Relaxed structures: Na(110) on Ta-ended TaN(10−11) (tungsten carbide structure)

The metal film is strained to fit the substrate, and the learned potential PET-MAD placed it. DFT then relaxed the substrate's upper half and the film's two nearest planes, with the rest of the film rigid.

The strained film alone (28 Na atoms), relaxed in r2SCAN+rVV10:
28
Lattice="-2.0894 -5.4745 0 15.3886 -2.7372 0 0 0 30.6037" pbc="T T F"
Na 10.521 -6.745 16.23
Na -0.829 -5.561 16.234
Na 6.465 -5.238 16.223
Na 2.452 -3.657 16.244
Na 13.582 -4.811 16.339
Na 5.454 -1.724 16.334
Na 9.518 -3.222 16.395
Na 12.567 -7.532 19.196
Na 8.495 -5.976 19.189
Na 4.437 -4.431 19.195
Na 0.324 -2.859 19.157
Na 3.381 -0.888 19.167
Na 11.586 -4.019 19.255
Na 7.493 -2.461 19.259
Na 10.563 -6.751 22.167
Na -0.728 -5.578 22.167
Na 6.464 -5.187 22.167
Na 13.656 -4.796 22.167
Na 2.366 -3.623 22.167
Na 9.558 -3.232 22.167
Na 5.46 -1.667 22.167
Na 12.612 -7.533 25.143
Na 8.513 -5.969 25.143
Na 4.415 -4.405 25.143
Na 11.607 -4.014 25.143
Na 0.317 -2.84 25.143
Na 7.509 -2.45 25.143
Na 3.411 -0.885 25.143

The substrate's slab alone (40 N and 40 Ta atoms), relaxed in r2SCAN+rVV10:
80
Lattice="-2.0894 -5.4745 0 15.3886 -2.7372 0 0 0 30.6037" pbc="T T F"
N 2.979 -5.844 5.5
N 7.087 -5.844 5.5
N 11.195 -5.844 5.5
N -0.085 -3.107 5.5
N 4.023 -3.107 5.5
N 8.132 -3.107 5.5
N 12.24 -3.107 5.5
N 0.96 -0.37 5.5
Ta 5.215 -6.698 5.764
Ta 9.324 -6.698 5.764
Ta 13.432 -6.698 5.764
Ta 2.152 -3.961 5.764
Ta 6.26 -3.96 5.764
Ta 10.368 -3.961 5.764
Ta 14.477 -3.961 5.764
Ta 3.196 -1.223 5.764
N 12.356 -7.854 7.324
N 1.076 -5.117 7.324
N 5.184 -5.117 7.324
N 9.293 -5.117 7.324
N 13.401 -5.117 7.324
N 2.121 -2.38 7.324
N 6.229 -2.38 7.324
N 10.338 -2.38 7.324
Ta 3.124 -5.898 7.636
Ta 7.232 -5.898 7.636
Ta 11.341 -5.898 7.636
Ta 0.06 -3.16 7.636
Ta 4.169 -3.16 7.636
Ta 8.277 -3.16 7.636
Ta 12.385 -3.16 7.636
Ta 1.105 -0.423 7.636
N 10.341 -7.083 9.235
N -0.939 -4.346 9.235
N 3.169 -4.346 9.235
N 7.278 -4.346 9.235
N 11.386 -4.346 9.235
N 0.106 -1.608 9.235
N 4.214 -1.608 9.235
N 8.322 -1.608 9.235
Ta 12.395 -7.867 9.552
Ta 1.115 -5.13 9.552
Ta 5.223 -5.13 9.552
Ta 9.332 -5.13 9.552
Ta 13.44 -5.13 9.552
Ta 2.16 -2.392 9.552
Ta 6.268 -2.392 9.552
Ta 10.376 -2.392 9.552
N 4.23 -6.318 11.167
N 8.338 -6.318 11.167
N 12.446 -6.318 11.167
N 1.166 -3.58 11.167
N 5.274 -3.58 11.167
N 9.383 -3.58 11.167
N 13.491 -3.58 11.167
N 2.211 -0.843 11.167
Ta 10.382 -7.097 11.458
Ta -0.899 -4.36 11.458
Ta 3.21 -4.36 11.458
Ta 7.318 -4.36 11.458
Ta 11.426 -4.36 11.458
Ta 0.146 -1.623 11.458
Ta 4.254 -1.623 11.458
Ta 8.363 -1.623 11.458
N 2.251 -5.562 12.994
N 6.359 -5.562 12.994
N 10.467 -5.562 12.994
N -0.813 -2.825 12.994
N 3.295 -2.825 12.994
N 7.404 -2.825 12.994
N 11.512 -2.825 12.994
N 0.232 -0.087 12.994
Ta 4.25 -6.325 13.332
Ta 8.358 -6.325 13.332
Ta 12.466 -6.325 13.332
Ta 1.186 -3.588 13.332
Ta 5.294 -3.588 13.332
Ta 9.403 -3.588 13.332
Ta 13.511 -3.588 13.332
Ta 2.231 -0.85 13.332

The strained film alone (28 Na atoms), relaxed in r2SCAN+rVV10:
28
Lattice="-2.0894 -5.4745 0 15.3886 -2.7372 0 0 0 30.6037" pbc="T T F"
Na 10.768 -6.769 15.705
Na -0.523 -5.596 15.705
Na 6.669 -5.205 15.705
Na 13.861 -4.814 15.705
Na 2.571 -3.641 15.705
Na 9.763 -3.25 15.705
Na 5.665 -1.686 15.705
Na 12.811 -7.547 18.573
Na 8.712 -5.983 18.573
Na 4.614 -4.419 18.573
Na 11.806 -4.028 18.573
Na 0.516 -2.855 18.573
Na 7.708 -2.464 18.573
Na 3.61 -0.9 18.573
Na 10.766 -6.765 21.53
Na -0.524 -5.592 21.53
Na 6.668 -5.201 21.53
Na 13.86 -4.81 21.53
Na 2.569 -3.637 21.53
Na 9.761 -3.246 21.53
Na 5.663 -1.682 21.53
Na 12.815 -7.547 24.507
Na 8.717 -5.983 24.507
Na 4.618 -4.419 24.507
Na 11.811 -4.028 24.507
Na 0.52 -2.855 24.507
Na 7.712 -2.464 24.507
Na 3.614 -0.9 24.507
